Relaxed structures from a DFT study of GaAs (F-43m); in shear on (111) along [-1-12]

They can include metastable forms, forms that only their symmetry keeps from distorting, and reference structures, such as a clean host or a free molecule. Many lattices were held, and may come from another functional.

The crystal (GaAs), relaxed in r2SCAN with its shear strain held at 1.4% and its other strains free:
{"group": "Cm", "cell": {"a": 6.955, "b": 4.002, "c": 3.985, "beta": 124.77}, "sites": [["As", "2a", 0.2503, 0, 0.75], ["Ga", "2a", 0.4997, 0.5, 0]]}

The crystal (GaAs), relaxed in r2SCAN with its shear strain held at 3.5% and its other strains free:
{"group": "Cm", "cell": {"a": 6.97, "b": 3.993, "c": 3.95, "beta": 124.0}, "sites": [["As", "2a", 0.2507, 0, 0.7498], ["Ga", "2a", 0.4993, 0.5, 0.0002]]}

The crystal (GaAs), relaxed in r2SCAN with its shear strain held at 7% and its other strains free:
{"group": "Cm", "cell": {"a": 6.986, "b": 3.978, "c": 3.893, "beta": 122.64}, "sites": [["As", "2a", 0.2514, 0, 0.7492], ["Ga", "2a", 0.4986, 0.5, 0.0008]]}

The crystal (GaAs), relaxed in r2SCAN with its shear strain held at 10.5% and its other strains free:
{"group": "Cm", "cell": {"a": 6.995, "b": 3.965, "c": 3.839, "beta": 121.19}, "sites": [["As", "2a", 0.2521, 0, 0.7484], ["Ga", "2a", 0.4979, 0.5, 0.0016]]}

The crystal (GaAs), relaxed in r2SCAN with its shear strain held at 14% and its other strains free:
{"group": "Cm", "cell": {"a": 6.99, "b": 3.954, "c": 3.79, "beta": 119.59}, "sites": [["As", "2a", 0.2529, 0, 0.7468], ["Ga", "2a", 0.4971, 0.5, 0.0032]]}

The crystal (GaAs), relaxed in r2SCAN with its shear strain held at 17.5% and its other strains free:
{"group": "Cm", "cell": {"a": 6.973, "b": 3.946, "c": 3.746, "beta": 117.88}, "sites": [["As", "2a", 0.2538, 0, 0.745], ["Ga", "2a", 0.4962, 0.5, 0.005]]}

The crystal (GaAs), relaxed in r2SCAN with its shear strain held at 21% and its other strains free:
{"group": "Cm", "cell": {"a": 6.948, "b": 3.942, "c": 3.707, "beta": 116.06}, "sites": [["As", "2a", 0.2551, 0, 0.7431], ["Ga", "2a", 0.4949, 0.5, 0.0069]]}

The crystal (GaAs), relaxed in r2SCAN with its shear strain held at 24.5% and its other strains free:
{"group": "Cm", "cell": {"a": 6.918, "b": 3.939, "c": 3.672, "beta": 114.17}, "sites": [["As", "2a", 0.2567, 0, 0.7411], ["Ga", "2a", 0.4933, 0.5, 0.0089]]}

The crystal (GaAs), relaxed in r2SCAN with its shear strain held at 31.5% and its other strains free:
{"group": "Cm", "cell": {"a": 6.855, "b": 3.944, "c": 3.613, "beta": 110.31}, "sites": [["As", "2a", 0.2616, 0, 0.7389], ["Ga", "2a", 0.4884, 0.5, 0.0111]]}

The crystal (GaAs), relaxed in r2SCAN with its shear strain held at 35% and its other strains free:
{"group": "Cm", "cell": {"a": 6.839, "b": 3.946, "c": 3.578, "beta": 108.48}, "sites": [["As", "2a", 0.2647, 0, 0.7392], ["Ga", "2a", 0.4853, 0.5, 0.0108]]}

The crystal (GaAs), relaxed in r2SCAN with its shear strain held at 28% and its other strains free:
{"group": "Cm", "cell": {"a": 6.886, "b": 3.94, "c": 3.641, "beta": 112.25}, "sites": [["As", "2a", 0.2589, 0, 0.7397], ["Ga", "2a", 0.4911, 0.5, 0.0103]]}

The crystal (GaAs), relaxed in PBEsol with its shear strain held at 1.4% and its other strains free:
{"group": "Cm", "cell": {"a": 6.946, "b": 3.996, "c": 3.98, "beta": 124.77}, "sites": [["As", "2a", 0.2503, 0, 0.75], ["Ga", "2a", 0.4997, 0.5, 0]]}

The crystal (GaAs), relaxed in PBEsol with its shear strain held at 3.5% and its other strains free:
{"group": "Cm", "cell": {"a": 6.961, "b": 3.986, "c": 3.944, "beta": 124.0}, "sites": [["As", "2a", 0.2507, 0, 0.7498], ["Ga", "2a", 0.4993, 0.5, 0.0002]]}

The crystal (GaAs), relaxed in PBEsol with its shear strain held at 7% and its other strains free:
{"group": "Cm", "cell": {"a": 6.978, "b": 3.971, "c": 3.888, "beta": 122.65}, "sites": [["As", "2a", 0.2514, 0, 0.7492], ["Ga", "2a", 0.4986, 0.5, 0.0008]]}

The crystal (GaAs), relaxed in PBEsol with its shear strain held at 10.5% and its other strains free:
{"group": "Cm", "cell": {"a": 6.985, "b": 3.958, "c": 3.834, "beta": 121.19}, "sites": [["As", "2a", 0.2522, 0, 0.7481], ["Ga", "2a", 0.4978, 0.5, 0.0019]]}

The crystal (GaAs), relaxed in PBEsol with its shear strain held at 14% and its other strains free:
{"group": "Cm", "cell": {"a": 6.98, "b": 3.948, "c": 3.784, "beta": 119.59}, "sites": [["As", "2a", 0.2531, 0, 0.7466], ["Ga", "2a", 0.4969, 0.5, 0.0034]]}

The crystal (GaAs), relaxed in PBEsol with its shear strain held at 17.5% and its other strains free:
{"group": "Cm", "cell": {"a": 6.959, "b": 3.942, "c": 3.738, "beta": 117.87}, "sites": [["As", "2a", 0.2542, 0, 0.7447], ["Ga", "2a", 0.4958, 0.5, 0.0053]]}

The crystal (GaAs), relaxed in PBEsol with its shear strain held at 21% and its other strains free:
{"group": "Cm", "cell": {"a": 6.934, "b": 3.938, "c": 3.697, "beta": 116.08}, "sites": [["As", "2a", 0.2556, 0, 0.7425], ["Ga", "2a", 0.4944, 0.5, 0.0075]]}

The crystal (GaAs), relaxed in PBEsol with its shear strain held at 24.5% and its other strains free:
{"group": "Cm", "cell": {"a": 6.903, "b": 3.935, "c": 3.659, "beta": 114.2}, "sites": [["As", "2a", 0.2572, 0, 0.7403], ["Ga", "2a", 0.4928, 0.5, 0.0097]]}

The crystal (GaAs), relaxed in PBEsol with its shear strain held at 31.5% and its other strains free:
{"group": "Cm", "cell": {"a": 6.839, "b": 3.942, "c": 3.572, "beta": 110.48}, "sites": [["As", "2a", 0.2627, 0, 0.7367], ["Ga", "2a", 0.4873, 0.5, 0.0133]]}

The crystal (GaAs), relaxed in PBEsol with its shear strain held at 29.75% and its other strains free:
{"group": "Cm", "cell": {"a": 6.855, "b": 3.939, "c": 3.598, "beta": 111.4}, "sites": [["As", "2a", 0.261, 0, 0.7376], ["Ga", "2a", 0.489, 0.5, 0.0124]]}

The crystal (GaAs), relaxed in PBEsol with its shear strain held at 26.92% and its other strains free:
{"group": "Cm", "cell": {"a": 6.879, "b": 3.938, "c": 3.632, "beta": 112.9}, "sites": [["As", "2a", 0.2589, 0, 0.739], ["Ga", "2a", 0.4911, 0.5, 0.011]]}

The crystal (GaAs), relaxed in PBEsol with its shear strain held at 28% and its other strains free:
{"group": "Cm", "cell": {"a": 6.871, "b": 3.938, "c": 3.619, "beta": 112.33}, "sites": [["As", "2a", 0.2596, 0, 0.7384], ["Ga", "2a", 0.4904, 0.5, 0.0116]]}

The crystal (GaAs), relaxed in RPBE with its shear strain held at 1.4% and its other strains free:
{"group": "Cm", "cell": {"a": 7.121, "b": 4.098, "c": 4.08, "beta": 124.77}, "sites": [["As", "2a", 0.2503, 0, 0.75], ["Ga", "2a", 0.4997, 0.5, 0]]}

The crystal (GaAs), relaxed in RPBE with its shear strain held at 3.5% and its other strains free:
{"group": "Cm", "cell": {"a": 7.135, "b": 4.089, "c": 4.044, "beta": 123.99}, "sites": [["As", "2a", 0.2507, 0, 0.7498], ["Ga", "2a", 0.4993, 0.5, 0.0002]]}

The crystal (GaAs), relaxed in RPBE with its shear strain held at 7% and its other strains free:
{"group": "Cm", "cell": {"a": 7.152, "b": 4.075, "c": 3.986, "beta": 122.63}, "sites": [["As", "2a", 0.2513, 0, 0.7493], ["Ga", "2a", 0.4987, 0.5, 0.0007]]}

The crystal (GaAs), relaxed in RPBE with its shear strain held at 10.5% and its other strains free:
{"group": "Cm", "cell": {"a": 7.158, "b": 4.063, "c": 3.932, "beta": 121.16}, "sites": [["As", "2a", 0.252, 0, 0.7484], ["Ga", "2a", 0.498, 0.5, 0.0016]]}

The crystal (GaAs), relaxed in RPBE with its shear strain held at 14% and its other strains free:
{"group": "Cm", "cell": {"a": 7.154, "b": 4.053, "c": 3.882, "beta": 119.57}, "sites": [["As", "2a", 0.2527, 0, 0.747], ["Ga", "2a", 0.4973, 0.5, 0.003]]}

The crystal (GaAs), relaxed in RPBE with its shear strain held at 17.5% and its other strains free:
{"group": "Cm", "cell": {"a": 7.136, "b": 4.047, "c": 3.837, "beta": 117.84}, "sites": [["As", "2a", 0.2538, 0, 0.7453], ["Ga", "2a", 0.4962, 0.5, 0.0047]]}

The crystal (GaAs), relaxed in RPBE with its shear strain held at 21% and its other strains free:
{"group": "Cm", "cell": {"a": 7.11, "b": 4.045, "c": 3.796, "beta": 116.04}, "sites": [["As", "2a", 0.2553, 0, 0.7438], ["Ga", "2a", 0.4947, 0.5, 0.0062]]}

The crystal (GaAs), relaxed in RPBE with its shear strain held at 24.5% and its other strains free:
{"group": "Cm", "cell": {"a": 7.083, "b": 4.044, "c": 3.76, "beta": 114.17}, "sites": [["As", "2a", 0.257, 0, 0.7422], ["Ga", "2a", 0.493, 0.5, 0.0078]]}

The crystal (GaAs), relaxed in RPBE with its shear strain held at 31.5% and its other strains free:
{"group": "Cm", "cell": {"a": 7.028, "b": 4.051, "c": 3.698, "beta": 110.37}, "sites": [["As", "2a", 0.2621, 0, 0.7409], ["Ga", "2a", 0.4879, 0.5, 0.0091]]}

The crystal (GaAs), relaxed in RPBE with its shear strain held at 28% and its other strains free:
{"group": "Cm", "cell": {"a": 7.052, "b": 4.047, "c": 3.728, "beta": 112.26}, "sites": [["As", "2a", 0.2593, 0, 0.7412], ["Ga", "2a", 0.4907, 0.5, 0.0088]]}
